Relaxed surfaces of Bi3AsTe6 (R3m)

Miller indices refer to the conventional cell with roughly a = 4.4 Å, c = 63.4 Å. A slab's termination, or an adsorbate's site, needn't be the most stable one. Unless it was free, the lattice is the bulk crystal's, which may come from another functional.

A (0001) slab (1 As, 3 Bi and 6 Te atoms), relaxed in r2SCAN+rVV10 with the first 4 atoms held:
10
Lattice="4.2971 0 0 -2.1486 3.7214 0 0 0 31.8542" pbc="T T F"
Bi 0 0 13.158
Te 0 2.481 14.945
Te 2.149 1.24 17.546
As 0 0 19.017
Te 0 0 7.241
Bi 0 2.481 8.991
Te 2.149 1.24 11.08
Te 0 2.481 20.762
Bi 2.149 1.24 22.857
Te 0 0 24.624

A (0001) slab (1 As, 3 Bi and 6 Te atoms), relaxed in r2SCAN+rVV10 with the first 4 atoms held:
10
Lattice="4.2971 0 0 -2.1486 3.7214 0 0 0 31.9703" pbc="T T F"
Bi 0 0 12.509
Te 0 2.481 14.308
Te 2.149 1.24 17.025
Bi 0 0 18.805
Te 0 0 7.223
As 0 2.481 8.672
Te 2.149 1.24 10.44
Te 0 2.481 20.883
Bi 2.149 1.24 22.968
Te 0 0 24.718

A (0001) slab (2 As, 6 Bi and 12 Te atoms), relaxed in r2SCAN+rVV10 with the first 11 atoms held:
20
Lattice="4.2971 0 0 -2.1486 3.7214 0 0 0 51.9651" pbc="T T F"
Te 0 2.481 14.945
Te 2.149 1.24 17.546
As 0 0 19.017
Te 0 2.481 20.75
Bi 2.149 1.24 22.824
Te 0 0 24.624
Te 0 2.481 27.341
Bi 2.149 1.24 29.121
Te 0 0 31.198
Bi 0 2.481 33.269
Te 2.149 1.24 35.056
Te 0 0 7.242
Bi 0 2.481 8.993
Te 2.149 1.24 11.085
Bi 0 0 13.165
Te 0 0 37.936
As 0 2.481 39.414
Te 2.149 1.24 41.157
Bi 0 0 43.253
Te 0 2.481 45.021

A (0001) slab (2 As, 6 Bi and 12 Te atoms), relaxed in r2SCAN+rVV10 with the first 10 atoms held:
20
Lattice="4.2971 0 0 -2.1486 3.7214 0 0 0 52.0812" pbc="T T F"
Te 2.149 1.24 17.025
Bi 0 0 18.805
Te 0 2.481 20.883
Bi 2.149 1.24 22.953
Te 0 0 24.74
Te 0 2.481 27.341
As 2.149 1.24 28.812
Te 0 0 30.545
Bi 0 2.481 32.62
Te 2.149 1.24 34.419
Te 0 0 6.966
As 0 2.481 8.416
Te 2.149 1.24 10.183
Bi 0 0 12.259
Te 0 2.481 14.048
Te 0 0 37.404
Bi 0 2.481 39.168
Te 2.149 1.24 41.249
Bi 0 0 43.336
Te 0 2.481 45.087
